Relaxed structures from a DFT study of these cases:
- a 2-atom Ni cluster on hydroxylated α-Al2O3(0001), with 15.3 bridging OH per nm²
- a single Ni adatom on hydroxylated α-Al2O3(0001), with 15.3 bridging OH per nm²
- a 3-atom Ni cluster on hydroxylated α-Al2O3(0001), with 15.3 bridging OH per nm²
- a 4-atom Ni cluster on hydroxylated α-Al2O3(0001), with 15.3 bridging OH per nm²
- a 5-atom Ni cluster on hydroxylated α-Al2O3(0001), with 15.3 bridging OH per nm²
- a 6-atom Ni cluster on hydroxylated α-Al2O3(0001), with 15.3 bridging OH per nm²

They can include metastable forms and reference structures, such as a clean host or a free molecule. Learned potentials proposed many of the starting structures, and made any amorphous part.

A slab (Al49H21Ni5O84, net moment 6 μB), relaxed in r2SCAN+rVV10 with the first 35 atoms held:
159
Lattice="12.5758 0 0 -6.2879 10.891 0 0 0 26" pbc="T T F"
Al 0.001 0 2
Al 8.085 1.556 2
Al 3.594 3.112 2
Al -0.897 4.668 2
Al 7.187 6.224 2
Al 2.696 7.78 2
Al -1.796 9.336 2
O 11.002 0.59 2.137
O 1.299 1.069 2.137
O 3.871 1.453 2.137
O 6.511 2.146 2.137
O 9.383 2.625 2.137
O -0.621 3.009 2.137
O 2.019 3.702 2.137
O 4.892 4.181 2.137
O 7.464 4.565 2.137
O -2.472 5.258 2.137
O 0.401 5.737 2.137
O 2.972 6.121 2.137
O 5.612 6.814 2.137
O -4.091 7.293 2.137
O -1.519 7.677 2.137
O 1.121 8.369 2.137
O 3.994 8.848 2.137
O 6.565 9.233 2.137
O -3.37 9.925 2.137
O -0.498 10.404 2.137
O 2.074 10.788 2.137
Al 5.39 1.038 3.002
Al 0.899 2.594 3.002
Al 8.984 4.149 3.002
Al 4.492 5.705 3.002
Al 0.001 7.261 3.002
Al -4.49 8.817 3.002
Al 3.594 10.373 3.002
Al 2.694 0.518 3.282
Al 10.783 2.075 3.279
Al 6.287 3.634 3.279
Al 1.797 5.187 3.282
Al -2.693 6.743 3.282
Al 5.39 8.298 3.283
Al 0.898 9.851 3.28
O 4.275 0.066 4.283
O 6.785 0.56 4.276
O 9.598 0.933 4.272
O -0.215 1.621 4.279
O 2.299 2.113 4.278
O 5.105 2.487 4.283
O 7.87 3.179 4.275
O 10.385 3.673 4.276
O 0.617 4.044 4.278
O 3.378 4.733 4.281
O 5.891 5.225 4.28
O 8.699 5.6 4.28
O -1.113 6.289 4.281
O 1.399 6.784 4.278
O 4.208 7.156 4.279
O 6.97 7.843 4.281
O -3.093 8.338 4.281
O -0.285 8.715 4.281
O 2.478 9.401 4.281
O 4.991 9.895 4.277
O -4.774 10.266 4.28
Al 8.087 1.556 5.122
Al 3.587 3.111 5.153
Al -0.89 4.667 5.156
Al 7.186 6.225 5.155
Al 2.696 7.777 5.156
Al -1.8 9.332 5.157
Al -6.286 10.89 5.154
Al 5.38 1.041 5.605
Al 0.899 2.593 5.615
Al 8.993 4.158 5.601
Al 4.484 5.709 5.615
Al -0.003 7.257 5.615
Al -4.498 8.815 5.62
Al 3.597 10.369 5.609
O 8.354 0.122 6.449
O 9.216 2.522 6.449
O 11.185 0.482 6.46
O 1.11 0.96 6.464
O 3.868 1.666 6.477
O 6.708 2.05 6.461
O -0.616 3.235 6.464
O 2.211 3.586 6.466
O 4.706 4.066 6.463
O 7.469 4.782 6.464
O -2.282 5.147 6.464
O 0.221 5.629 6.467
O 2.969 6.346 6.467
O 5.796 6.697 6.47
O 8.297 7.181 6.47
O -1.519 7.902 6.468
O 1.3 8.26 6.465
O 3.802 8.742 6.467
O 6.554 9.451 6.462
O -3.186 9.811 6.476
O -0.692 10.311 6.475
Al 2.673 0.507 7.402
Al 10.81 2.078 7.405
Al 6.284 3.647 7.355
Al 1.81 5.182 7.403
Al -2.69 6.733 7.397
Al 5.385 8.293 7.403
Al 0.887 9.846 7.372
Al 12.537 0.015 7.727
Al 8.143 1.573 7.657
Al 3.585 3.115 7.728
Al -0.907 4.688 7.73
Al 7.163 6.244 7.736
Al 2.665 7.815 7.733
Al -1.824 9.341 7.736
H 6.119 1.076 8.476
O 9.621 1.095 8.55
H 8.485 3.772 8.546
O 6.924 0.524 8.578
O -0.414 1.544 8.619
O 2.446 2 8.601
H 0.34 2.156 8.648
O 5.162 2.601 8.563
O 7.745 3.127 8.606
O -2.054 3.562 8.587
O 0.632 4.212 8.569
O 3.187 4.636 8.623
O 6.027 5.089 8.579
O 8.704 5.746 8.568
O -1.318 6.205 8.626
O 1.542 6.675 8.603
O 4.199 7.333 8.578
O 6.751 7.757 8.632
O -2.952 8.2 8.602
O -0.278 8.926 8.581
O 2.243 9.366 8.607
O 5.112 9.781 8.593
O -4.801 10.421 8.561
H 3.931 5.26 8.659
H -0.566 6.819 8.668
H 7.494 8.382 8.667
H 3.002 9.973 8.651
O -2.318 10.807 8.668
H 4.558 0.561 9.063
H 9.671 1.271 9.499
H 2.686 1.804 9.509
H 5.321 2.799 9.51
H -1.801 3.3 9.476
H 0.795 4.427 9.487
H 6.242 4.842 9.486
H 8.876 5.967 9.484
H 1.866 6.441 9.476
H 4.369 7.562 9.492
H -2.602 7.953 9.461
H -0.1 9.163 9.499
H 5.417 9.558 9.474
H -4.597 10.606 9.477
Ni 7.232 0.367 10.49
Ni 7.551 2.73 10.545
Ni 6.014 1.758 11.9
Ni 8.35 1.351 12.21
Ni 0.517 10.634 12.603

A slab (Al49H21Ni5O84, net moment 6 μB), relaxed in r2SCAN+rVV10 with the first 35 atoms held:
159
Lattice="12.5758 0 0 -6.2879 10.891 0 0 0 26" pbc="T T F"
Al 0.001 0 2
Al 8.085 1.556 2
Al 3.594 3.112 2
Al -0.897 4.668 2
Al 7.187 6.224 2
Al 2.696 7.78 2
Al -1.796 9.336 2
O 11.002 0.59 2.137
O 1.299 1.069 2.137
O 3.871 1.453 2.137
O 6.511 2.146 2.137
O 9.383 2.625 2.137
O -0.621 3.009 2.137
O 2.019 3.702 2.137
O 4.892 4.181 2.137
O 7.464 4.565 2.137
O -2.472 5.258 2.137
O 0.401 5.737 2.137
O 2.972 6.121 2.137
O 5.612 6.814 2.137
O -4.091 7.293 2.137
O -1.519 7.677 2.137
O 1.121 8.369 2.137
O 3.994 8.848 2.137
O 6.565 9.233 2.137
O -3.37 9.925 2.137
O -0.498 10.404 2.137
O 2.074 10.788 2.137
Al 5.39 1.038 3.002
Al 0.899 2.594 3.002
Al 8.984 4.149 3.002
Al 4.492 5.705 3.002
Al 0.001 7.261 3.002
Al -4.49 8.817 3.002
Al 3.594 10.373 3.002
Al 2.696 0.517 3.281
Al 10.781 2.074 3.281
Al 6.288 3.631 3.279
Al 1.797 5.188 3.279
Al -2.693 6.744 3.281
Al 5.39 8.298 3.28
Al 0.898 9.852 3.282
O 4.276 0.063 4.284
O 6.786 0.558 4.282
O 9.594 0.933 4.28
O -0.216 1.621 4.282
O 2.298 2.112 4.278
O 5.105 2.482 4.278
O 7.869 3.177 4.282
O 10.383 3.669 4.283
O 0.614 4.041 4.281
O 3.378 4.732 4.273
O 5.896 5.223 4.273
O 8.701 5.597 4.277
O -1.113 6.287 4.28
O 1.398 6.782 4.274
O 4.206 7.155 4.273
O 6.976 7.848 4.276
O -3.09 8.34 4.278
O -0.282 8.714 4.279
O 2.479 9.4 4.282
O 4.991 9.894 4.276
O -4.774 10.269 4.281
Al 8.081 1.555 5.146
Al 3.593 3.112 5.14
Al 7.188 6.227 5.145
Al 6.288 10.888 5.149
Al -0.893 4.671 5.155
Al 2.695 7.774 5.155
Al -1.793 9.332 5.161
Al 5.383 1.029 5.614
Al 0.902 2.591 5.612
Al 8.993 4.149 5.602
Al 4.49 5.708 5.603
Al 0.009 7.26 5.61
Al -4.489 8.817 5.615
Al 3.588 10.363 5.609
O 4.717 4.06 6.435
O 2.964 6.341 6.448
O 5.813 6.706 6.431
O 8.348 0.112 6.462
O 11.176 0.474 6.464
O 1.108 0.963 6.474
O 3.86 1.655 6.477
O 6.691 2.038 6.475
O 9.191 2.516 6.473
O -0.623 3.224 6.474
O 2.213 3.585 6.461
O 7.488 4.781 6.477
O -2.286 5.143 6.473
O 0.226 5.624 6.464
O 8.319 7.176 6.458
O -1.509 7.901 6.453
O 1.307 8.251 6.47
O 3.811 8.735 6.464
O 6.555 9.457 6.458
O -3.184 9.807 6.475
O -0.69 10.299 6.483
Al 2.68 0.497 7.408
Al 10.781 2.076 7.386
Al 6.297 3.658 7.372
Al 1.819 5.194 7.404
Al -2.654 6.763 7.381
Al 5.398 8.285 7.387
Al 0.898 9.846 7.398
Al 8.083 1.526 7.709
Al 3.597 3.097 7.694
Al -0.868 4.662 7.729
Al 7.213 6.25 7.714
Al 2.694 7.779 7.732
Al -1.806 9.329 7.747
Al 6.246 10.888 7.717
H 5.084 5.477 8.423
O 3.243 4.649 8.517
O 6.001 5.156 8.533
O 4.242 7.342 8.54
O 6.881 0.503 8.59
O 9.612 1.231 8.598
O -0.449 1.526 8.617
H 5.561 1.806 8.593
H 0.386 2.005 8.647
O 2.414 2.029 8.623
O 5.145 2.687 8.604
O 7.686 3.082 8.621
H 8.561 3.499 8.587
O 10.466 3.624 8.582
O 0.654 4.329 8.626
O -1.294 6.192 8.591
H -0.464 6.685 8.626
O 1.526 6.704 8.614
O 6.785 7.776 8.575
O -2.945 8.2 8.575
H 7.532 8.393 8.64
O -0.261 9.018 8.618
O 2.275 9.322 8.602
H 3.11 9.809 8.614
O 5.087 9.798 8.61
O -4.802 10.437 8.565
H 9.214 4.98 8.691
O 8.742 5.831 8.665
O -2.311 10.805 8.666
H 4.722 0.382 9.045
H 1.079 3.546 8.983
H 9.984 0.569 9.179
H 0.114 8.324 9.158
H 7.095 0.231 9.489
H 2.749 1.85 9.512
H -1.921 3.34 9.484
H 3.356 4.721 9.504
H 1.791 6.397 9.49
H 4.411 7.17 9.479
H -2.722 7.908 9.462
H 5.4 9.466 9.457
H -4.603 10.591 9.488
Ni 5.079 3.132 10.714
Ni 7.402 3.337 10.715
Ni 5.894 5.197 10.66
Ni 8.158 5.583 10.686
Ni 3.931 4.869 11.648

A slab (Al49H21Ni5O84, net moment 6 μB), relaxed in r2SCAN+rVV10 with the first 35 atoms held:
159
Lattice="12.5758 0 0 -6.2879 10.891 0 0 0 26" pbc="T T F"
Al 0.001 0 2
Al 8.085 1.556 2
Al 3.594 3.112 2
Al -0.897 4.668 2
Al 7.187 6.224 2
Al 2.696 7.78 2
Al -1.796 9.336 2
O 11.002 0.59 2.137
O 1.299 1.069 2.137
O 3.871 1.453 2.137
O 6.511 2.146 2.137
O 9.383 2.625 2.137
O -0.621 3.009 2.137
O 2.019 3.702 2.137
O 4.892 4.181 2.137
O 7.464 4.565 2.137
O -2.472 5.258 2.137
O 0.401 5.737 2.137
O 2.972 6.121 2.137
O 5.612 6.814 2.137
O -4.091 7.293 2.137
O -1.519 7.677 2.137
O 1.121 8.369 2.137
O 3.994 8.848 2.137
O 6.565 9.233 2.137
O -3.37 9.925 2.137
O -0.498 10.404 2.137
O 2.074 10.788 2.137
Al 5.39 1.038 3.002
Al 0.899 2.594 3.002
Al 8.984 4.149 3.002
Al 4.492 5.705 3.002
Al 0.001 7.261 3.002
Al -4.49 8.817 3.002
Al 3.594 10.373 3.002
Al 2.696 0.519 3.283
Al 10.78 2.074 3.281
Al 6.29 3.63 3.282
Al 1.797 5.187 3.281
Al -2.694 6.742 3.28
Al 5.391 8.299 3.28
Al 0.899 9.856 3.281
O 4.277 0.069 4.282
O 6.786 0.559 4.282
O 9.596 0.932 4.277
O -0.213 1.622 4.279
O 2.301 2.119 4.287
O 5.104 2.488 4.284
O 7.869 3.175 4.28
O 10.384 3.668 4.276
O 0.618 4.045 4.285
O 3.376 4.733 4.284
O 5.889 5.225 4.277
O 8.701 5.598 4.275
O -1.113 6.288 4.279
O 1.398 6.782 4.28
O 4.205 7.153 4.279
O 6.975 7.845 4.272
O -3.089 8.339 4.279
O -0.284 8.713 4.282
O 2.475 9.401 4.277
O 4.992 9.894 4.273
O -4.771 10.268 4.279
Al -0.901 4.665 5.149
Al 7.19 6.224 5.138
Al 2.692 7.782 5.149
Al 8.085 1.554 5.16
Al 3.599 3.115 5.155
Al -1.796 9.339 5.151
Al 6.288 10.888 5.152
Al 5.393 1.037 5.618
Al 0.899 2.592 5.615
Al 8.979 4.141 5.613
Al 4.494 5.707 5.608
Al 0 7.264 5.609
Al -4.484 8.816 5.611
Al 3.588 10.379 5.608
O 5.81 6.715 6.446
O 3.804 8.738 6.442
O 8.36 0.127 6.458
O 11.19 0.473 6.459
O 1.112 0.959 6.458
O 3.87 1.662 6.488
O 6.693 2.038 6.47
O 9.202 2.515 6.465
O -0.616 3.227 6.468
O 2.208 3.596 6.493
O 4.698 4.07 6.473
O 7.457 4.782 6.456
O -2.287 5.132 6.464
O 0.211 5.633 6.469
O 2.962 6.334 6.47
O 8.305 7.178 6.459
O -1.519 7.88 6.466
O 1.303 8.257 6.474
O 6.563 9.444 6.452
O -3.167 9.818 6.466
O -0.69 10.298 6.483
Al 2.676 0.508 7.385
Al 10.781 2.056 7.398
Al 6.296 3.622 7.418
Al 1.775 5.202 7.377
Al -2.686 6.715 7.41
Al 5.377 8.304 7.364
Al 0.912 9.879 7.406
Al 12.553 0.011 7.732
Al 8.071 1.587 7.741
Al 3.584 3.105 7.727
Al -0.923 4.646 7.718
Al 7.187 6.215 7.69
Al 2.692 7.819 7.72
Al -1.775 9.299 7.713
H 4.002 5.316 8.422
O 6.017 5.143 8.54
O 4.238 7.332 8.517
O -2.946 8.212 8.548
H 7.593 8.402 8.512
O -4.759 10.437 8.525
O 6.917 0.476 8.588
O 9.609 1.088 8.565
O -0.423 1.532 8.622
O 2.445 2.003 8.603
O 5.112 2.668 8.595
O 7.66 3.104 8.624
O 10.53 3.533 8.604
O 0.646 4.243 8.587
O 3.252 4.712 8.633
O 8.707 5.761 8.569
O -1.328 6.152 8.634
O 1.533 6.713 8.634
O 6.837 7.783 8.609
O -0.251 9.002 8.629
O 2.288 9.337 8.602
O 5.135 9.769 8.573
H 4.877 0.545 8.699
H 0.337 2.133 8.667
H 8.386 3.745 8.685
H -0.523 6.679 8.656
H 3.039 9.952 8.651
O -2.19 10.837 8.695
H 0.165 8.238 9.03
H 7.166 0.136 9.451
H 9.777 1.294 9.485
H 2.642 1.734 9.507
H 5.292 2.915 9.507
H -1.71 3.274 9.465
H 0.726 4.539 9.496
H 6.047 5.076 9.505
H 8.829 5.988 9.493
H 1.915 6.488 9.497
H 4.423 7.324 9.477
H -2.894 8.127 9.513
H 5.333 9.54 9.491
H -4.612 10.432 9.494
Ni 3.665 4.968 10.583
Ni 6.607 7.799 10.57
Ni -2.706 10.303 10.556
Ni 5.075 6.413 11.545
Ni -4.316 9.111 11.519

A slab (Al49H21Ni5O84, net moment 6 μB), relaxed in r2SCAN+rVV10 with the first 35 atoms held:
159
Lattice="12.5758 0 0 -6.2879 10.891 0 0 0 26" pbc="T T F"
Al 0.001 0 2
Al 8.085 1.556 2
Al 3.594 3.112 2
Al -0.897 4.668 2
Al 7.187 6.224 2
Al 2.696 7.78 2
Al -1.796 9.336 2
O 11.002 0.59 2.137
O 1.299 1.069 2.137
O 3.871 1.453 2.137
O 6.511 2.146 2.137
O 9.383 2.625 2.137
O -0.621 3.009 2.137
O 2.019 3.702 2.137
O 4.892 4.181 2.137
O 7.464 4.565 2.137
O -2.472 5.258 2.137
O 0.401 5.737 2.137
O 2.972 6.121 2.137
O 5.612 6.814 2.137
O -4.091 7.293 2.137
O -1.519 7.677 2.137
O 1.121 8.369 2.137
O 3.994 8.848 2.137
O 6.565 9.233 2.137
O -3.37 9.925 2.137
O -0.498 10.404 2.137
O 2.074 10.788 2.137
Al 5.39 1.038 3.002
Al 0.899 2.594 3.002
Al 8.984 4.149 3.002
Al 4.492 5.705 3.002
Al 0.001 7.261 3.002
Al -4.49 8.817 3.002
Al 3.594 10.373 3.002
Al 2.696 0.516 3.278
Al 10.78 2.075 3.28
Al 6.29 3.632 3.281
Al 1.797 5.188 3.28
Al -2.695 6.744 3.282
Al 5.391 8.298 3.285
Al 0.898 9.854 3.283
O 4.277 0.063 4.274
O 6.79 0.561 4.281
O 9.6 0.933 4.282
O -0.217 1.62 4.275
O 2.296 2.115 4.27
O 5.11 2.493 4.273
O 7.869 3.177 4.284
O 10.381 3.671 4.275
O 0.612 4.045 4.276
O 3.381 4.736 4.281
O 5.888 5.226 4.285
O 8.697 5.599 4.28
O -1.115 6.29 4.277
O 1.401 6.782 4.284
O 4.204 7.155 4.286
O 6.97 7.841 4.282
O -3.091 8.335 4.279
O -0.283 8.711 4.282
O 2.478 9.403 4.284
O 4.991 9.896 4.282
O -4.773 10.264 4.275
Al 3.595 3.107 5.13
Al -0.903 4.669 5.143
Al -6.281 10.888 5.147
Al 8.087 1.555 5.157
Al 7.186 6.223 5.16
Al 2.694 7.784 5.157
Al -1.797 9.335 5.159
Al 5.393 1.033 5.608
Al 0.899 2.592 5.599
Al 8.976 4.152 5.61
Al 4.489 5.707 5.619
Al -0.003 7.269 5.612
Al -4.49 8.81 5.617
Al 3.595 10.376 5.618
O 1.104 0.951 6.442
O 3.869 1.668 6.433
O 2.213 3.613 6.434
O 8.367 0.135 6.466
O 11.192 0.482 6.487
O 6.691 2.043 6.475
O 9.204 2.522 6.466
O -0.627 3.215 6.457
O 4.705 4.072 6.489
O 7.46 4.791 6.467
O -2.292 5.14 6.464
O 0.201 5.631 6.46
O 2.966 6.339 6.49
O 5.792 6.699 6.476
O 8.298 7.183 6.474
O -1.517 7.887 6.473
O 1.303 8.264 6.478
O 3.814 8.741 6.468
O 6.559 9.447 6.46
O -3.178 9.801 6.465
O -0.688 10.298 6.464
Al 2.69 0.49 7.382
Al 10.777 2.069 7.389
Al 6.308 3.637 7.402
Al 1.773 5.191 7.365
Al -2.695 6.738 7.402
Al 5.393 8.293 7.408
Al 0.899 9.894 7.411
Al 8.097 1.591 7.736
Al 3.58 3.097 7.671
Al -0.939 4.659 7.71
Al 7.158 6.239 7.741
Al 2.683 7.822 7.728
Al -1.781 9.335 7.74
Al 6.283 10.886 7.716
H 0.424 2.183 8.406
H 5.312 1.667 8.546
O 2.407 1.999 8.458
O 0.625 4.242 8.515
O 4.1 0.007 8.564
O 6.926 0.51 8.572
O 9.64 1.103 8.579
O -0.312 1.58 8.649
O 5.105 2.625 8.635
O 7.676 3.111 8.618
O 10.535 3.53 8.601
O 6.004 5.094 8.593
O 8.701 5.762 8.575
O -1.342 6.157 8.64
O 1.491 6.717 8.61
O 4.202 7.321 8.586
O 6.754 7.757 8.634
O -2.913 8.211 8.619
O -0.249 9.021 8.644
O 2.283 9.343 8.611
O 5.147 9.792 8.619
O -4.768 10.426 8.568
H 8.406 3.751 8.656
O 3.168 4.631 8.664
H 3.939 5.237 8.681
H -0.506 6.637 8.675
H 7.495 8.386 8.687
H 3.033 9.958 8.669
H 0.17 8.207 8.929
H 2.501 1.898 9.441
H 3.866 0.017 9.501
H 7.058 0.178 9.462
H 9.754 1.342 9.499
H -1.716 3.33 9.484
H 0.806 4.151 9.467
H 6.267 4.812 9.474
H 8.861 5.992 9.491
H 1.769 6.439 9.489
H 4.368 7.571 9.495
H -2.567 7.958 9.479
H 5.512 9.556 9.477
H -4.707 10.703 9.505
Ni 0.58 1.787 10.634
Ni 4.653 2.694 10.59
Ni 2.783 4.013 10.637
Ni 2.678 1.904 11.477
Ni 1.381 0.143 11.891

A slab (Al49H21Ni5O84, net moment 4 μB), relaxed in PBEsol with the first 35 atoms held:
159
Lattice="12.5758 0 0 -6.2879 10.891 0 0 0 26" pbc="T T F"
Al 0.001 0 2
Al 8.085 1.556 2
Al 3.594 3.112 2
Al -0.897 4.668 2
Al 7.187 6.224 2
Al 2.696 7.78 2
Al -1.796 9.336 2
O 11.002 0.59 2.137
O 1.299 1.069 2.137
O 3.871 1.453 2.137
O 6.511 2.146 2.137
O 9.383 2.625 2.137
O -0.621 3.009 2.137
O 2.019 3.702 2.137
O 4.892 4.181 2.137
O 7.464 4.565 2.137
O -2.472 5.258 2.137
O 0.401 5.737 2.137
O 2.972 6.121 2.137
O 5.612 6.814 2.137
O -4.091 7.293 2.137
O -1.519 7.677 2.137
O 1.121 8.369 2.137
O 3.994 8.848 2.137
O 6.565 9.233 2.137
O -3.37 9.925 2.137
O -0.498 10.404 2.137
O 2.074 10.788 2.137
Al 5.39 1.038 3.002
Al 0.899 2.594 3.002
Al 8.984 4.149 3.002
Al 4.492 5.705 3.002
Al 0.001 7.261 3.002
Al -4.49 8.817 3.002
Al 3.594 10.373 3.002
Al 2.697 0.518 3.295
Al 10.781 2.075 3.294
Al 6.288 3.631 3.291
Al 1.796 5.187 3.292
Al -2.694 6.744 3.294
Al 5.391 8.298 3.292
Al 0.898 9.853 3.293
O 4.277 0.069 4.294
O 6.79 0.559 4.29
O 9.598 0.931 4.289
O -0.215 1.623 4.292
O 2.299 2.114 4.294
O 5.109 2.485 4.29
O 7.866 3.182 4.291
O 10.383 3.67 4.291
O 0.619 4.042 4.295
O 3.373 4.734 4.287
O 5.892 5.221 4.282
O 8.702 5.6 4.286
O -1.116 6.289 4.291
O 1.394 6.779 4.285
O 4.202 7.155 4.284
O 6.976 7.85 4.286
O -3.09 8.336 4.287
O -0.28 8.713 4.29
O 2.477 9.403 4.292
O 4.99 9.892 4.285
O -4.77 10.269 4.288
Al 0.004 -0.001 5.159
Al 8.086 1.561 5.162
Al 3.596 3.113 5.166
Al -0.895 4.67 5.173
Al 7.188 6.225 5.161
Al 2.687 7.776 5.165
Al -1.794 9.334 5.174
Al 5.392 1.036 5.627
Al 0.905 2.594 5.63
Al 8.992 4.154 5.618
Al 4.483 5.708 5.61
Al -0.003 7.257 5.625
Al -4.483 8.814 5.627
Al 3.59 10.367 5.617
O 5.805 6.719 6.437
O 8.352 0.112 6.484
O 11.182 0.472 6.483
O 1.12 0.96 6.49
O 3.876 1.67 6.504
O 6.7 2.038 6.502
O 9.196 2.51 6.476
O -0.627 3.223 6.486
O 2.211 3.586 6.51
O 4.707 4.062 6.453
O 7.487 4.795 6.492
O -2.294 5.142 6.503
O 0.211 5.624 6.487
O 2.955 6.339 6.481
O 8.322 7.179 6.485
O -1.512 7.894 6.484
O 1.307 8.25 6.487
O 3.806 8.734 6.479
O 6.558 9.466 6.473
O -3.177 9.806 6.482
O -0.68 10.301 6.489
Al 2.708 0.495 7.413
Al 10.785 2.071 7.409
Al 6.301 3.659 7.379
Al 1.786 5.193 7.427
Al -2.666 6.75 7.447
Al 5.391 8.297 7.386
Al 0.904 9.851 7.409
Al 12.554 0 7.74
Al 8.097 1.524 7.747
Al 7.212 6.282 7.748
Al 3.613 3.11 7.754
Al -0.907 4.647 7.764
Al 2.693 7.773 7.755
Al -1.787 9.321 7.772
H 5.079 5.672 8.314
H 8.667 3.531 8.49
O 5.934 5.193 8.486
O 9.634 1.209 8.645
O -0.42 1.531 8.642
H 0.436 2.004 8.648
O 7.763 3.126 8.62
O 10.443 3.585 8.598
O 3.161 4.637 8.601
O 1.47 6.732 8.646
O 4.252 7.306 8.565
O 6.759 7.83 8.586
O -2.939 8.231 8.617
H 7.526 8.448 8.638
O 2.289 9.32 8.633
H 3.165 9.761 8.642
O 5.054 9.822 8.64
O -4.768 10.423 8.587
H 4.925 0.431 8.688
O 6.873 0.517 8.652
O 2.42 2.015 8.663
O 5.166 2.82 8.679
O 0.627 4.335 8.664
O -1.32 6.17 8.655
H -0.458 6.628 8.709
O -0.229 9.014 8.656
O -2.228 10.861 8.659
O 8.683 5.945 8.753
H 0.195 8.185 8.942
H 10.063 0.404 8.986
H 5.59 2 8.998
H 1.084 3.548 9.007
H 8.95 5.1 9.184
H 3.577 4.962 9.439
H 7.155 0.13 9.501
H 2.806 1.728 9.51
H 10.625 3.257 9.498
H 1.715 6.402 9.527
H 4.497 7.198 9.522
H -2.715 7.903 9.502
H 5.377 9.455 9.485
H -4.587 10.58 9.524
Ni 5.723 4.757 10.377
Ni 7.651 3.543 10.599
Ni 7.611 5.853 10.899
Ni 5.574 6.463 11.866
Ni 6.671 4.524 12.421

A slab (Al49H21Ni5O84, net moment 4 μB), relaxed in rev-vdW-DF2 with the first 35 atoms held:
159
Lattice="12.5758 0 0 -6.2879 10.891 0 0 0 26" pbc="T T F"
Al 0.001 0 2
Al 8.085 1.556 2
Al 3.594 3.112 2
Al -0.897 4.668 2
Al 7.187 6.224 2
Al 2.696 7.78 2
Al -1.796 9.336 2
O 11.002 0.59 2.137
O 1.299 1.069 2.137
O 3.871 1.453 2.137
O 6.511 2.146 2.137
O 9.383 2.625 2.137
O -0.621 3.009 2.137
O 2.019 3.702 2.137
O 4.892 4.181 2.137
O 7.464 4.565 2.137
O -2.472 5.258 2.137
O 0.401 5.737 2.137
O 2.972 6.121 2.137
O 5.612 6.814 2.137
O -4.091 7.293 2.137
O -1.519 7.677 2.137
O 1.121 8.369 2.137
O 3.994 8.848 2.137
O 6.565 9.233 2.137
O -3.37 9.925 2.137
O -0.498 10.404 2.137
O 2.074 10.788 2.137
Al 5.39 1.038 3.002
Al 0.899 2.594 3.002
Al 8.984 4.149 3.002
Al 4.492 5.705 3.002
Al 0.001 7.261 3.002
Al -4.49 8.817 3.002
Al 3.594 10.373 3.002
Al 2.696 0.516 3.3
Al 10.78 2.076 3.301
Al 6.29 3.632 3.299
Al 1.795 5.188 3.3
Al -2.692 6.743 3.303
Al 5.391 8.298 3.301
Al 0.896 9.854 3.303
O 4.274 0.063 4.302
O 6.788 0.559 4.301
O 9.597 0.934 4.299
O -0.216 1.619 4.299
O 2.297 2.109 4.292
O 5.106 2.487 4.297
O 7.867 3.179 4.299
O 10.387 3.668 4.297
O 0.618 4.044 4.298
O 3.375 4.737 4.297
O 5.89 5.226 4.294
O 8.704 5.603 4.294
O -1.111 6.29 4.299
O 1.401 6.782 4.299
O 4.205 7.158 4.3
O 6.97 7.847 4.301
O -3.09 8.337 4.303
O -0.281 8.715 4.302
O 2.475 9.404 4.303
O 4.991 9.892 4.295
O -4.773 10.268 4.302
Al 8.085 1.559 5.183
Al 3.589 3.11 5.159
Al -0.892 4.67 5.189
Al 7.191 6.224 5.178
Al 2.691 7.782 5.181
Al -1.793 9.331 5.194
Al 6.288 10.888 5.172
Al 5.384 1.029 5.639
Al 0.9 2.589 5.636
Al 8.996 4.157 5.635
Al 4.486 5.71 5.635
Al 0.002 7.26 5.644
Al -4.486 8.814 5.648
Al 3.584 10.377 5.637
O 8.358 0.129 6.511
O 11.177 0.477 6.509
O 1.113 0.956 6.506
O 3.851 1.653 6.502
O 6.692 2.046 6.508
O 9.202 2.525 6.505
O -0.608 3.219 6.505
O 2.213 3.592 6.489
O 4.713 4.065 6.486
O 7.469 4.803 6.485
O -2.272 5.139 6.499
O 0.227 5.63 6.511
O 2.965 6.344 6.508
O 5.793 6.704 6.5
O 8.307 7.186 6.51
O -1.511 7.891 6.511
O 1.301 8.263 6.518
O 3.806 8.743 6.503
O 6.552 9.451 6.506
O -3.182 9.804 6.526
O -0.685 10.302 6.516
Al 6.307 3.663 7.382
Al 1.813 5.188 7.443
Al 5.382 8.289 7.426
Al 2.679 0.492 7.458
Al 10.796 2.087 7.452
Al -2.67 6.722 7.452
Al 0.902 9.885 7.452
Al 3.589 3.092 7.728
Al 8.116 1.592 7.791
Al -0.882 4.648 7.796
Al 7.182 6.271 7.782
Al 2.676 7.784 7.777
Al -1.789 9.321 7.805
Al 6.248 10.888 7.756
O 6.892 0.546 8.64
H 5.56 1.7 8.551
O 5.135 2.596 8.635
O 7.702 3.186 8.635
O -2.054 3.566 8.632
H 8.505 3.765 8.608
O 3.271 4.657 8.602
O 8.71 5.747 8.615
O 4.228 7.317 8.617
O -4.812 10.408 8.629
O 9.63 1.235 8.69
O -0.415 1.507 8.688
H 0.447 1.961 8.725
O 2.382 2.037 8.668
O 0.673 4.335 8.689
O 6.049 5.108 8.663
H 5.106 5.402 8.735
O -1.311 6.169 8.692
H -0.459 6.644 8.739
O 1.488 6.722 8.683
O 6.751 7.798 8.671
O -2.932 8.186 8.666
H 7.511 8.422 8.715
O -0.243 9.04 8.711
O 2.285 9.328 8.674
H 3.144 9.793 8.672
O 5.055 9.812 8.675
O -2.311 10.808 8.701
H 1.067 3.5 8.988
H 0.173 8.232 9.05
H 10.013 0.452 9.11
H 4.535 0.397 9.331
H -1.868 3.252 9.531
H -2.61 7.936 9.546
H 5.435 9.521 9.522
H -4.616 10.648 9.546
H 7.082 0.275 9.554
H 2.725 1.958 9.596
H 3.142 4.533 9.592
H 8.868 5.894 9.561
H 1.745 6.385 9.559
H 4.375 7.489 9.558
Ni 6.71 4.137 10.346
Ni 4.862 2.847 10.614
Ni 3.105 3.794 11.687
Ni 6.727 2.716 12.086
Ni 5.236 4.385 12.201
